Relaxed crystal structures

In2Se2S (Cc), relaxed in PBEsol:
{"group": "Cc", "cell": {"a": 6.956, "b": 12.056, "c": 7.033, "beta": 109.4}, "sites": [["In", "4a", 0.005, 0.4135, 0], ["In", "4a", -0.0305, 0.7568, -0.0062], ["S", "4a", 0.3709, 0.4187, 0.1411], ["Se", "4a", 0.3164, 0.0782, 0.1071], ["Se", "4a", 0.3646, 0.7267, 0.1006]]}

In2Se2S (Cc), relaxed in PBEsol:
{"group": "Cc", "cell": {"a": 12.039, "b": 6.974, "c": 7.79, "beta": 121.46}, "sites": [["In", "4a", 0.3333, 0.0689, 0], ["In", "4a", 0.6781, 0.0989, 0.0061], ["S", "4a", 0.1246, 0.0774, 0.383], ["Se", "4a", 0.4767, 0.1235, 0.3955], ["Se", "4a", 0.829, 0.0708, 0.3991]]}

In2TeSe2 (Cc), relaxed in PBEsol:
{"group": "Cc", "cell": {"a": 7.107, "b": 12.723, "c": 7.302, "beta": 109.97}, "sites": [["In", "4a", 0, 0.4096, 0], ["In", "4a", -0.0289, 0.756, -0.0159], ["Se", "4a", 0.3784, 0.4198, 0.1346], ["Te", "4a", 0.2942, 0.0798, 0.0941], ["Se", "4a", 0.3637, 0.7318, 0.1]]}

In2TeSe2 (I41md), relaxed in PBEsol:
{"group": "I4_1md", "cell": {"a": 7.694, "c": 11.532}, "sites": [["In", "8b", 0, 0.2297, 0], ["Te", "4a", 0, 0, 0.5968], ["Se", "8b", 0, 0.2454, 0.225]]}
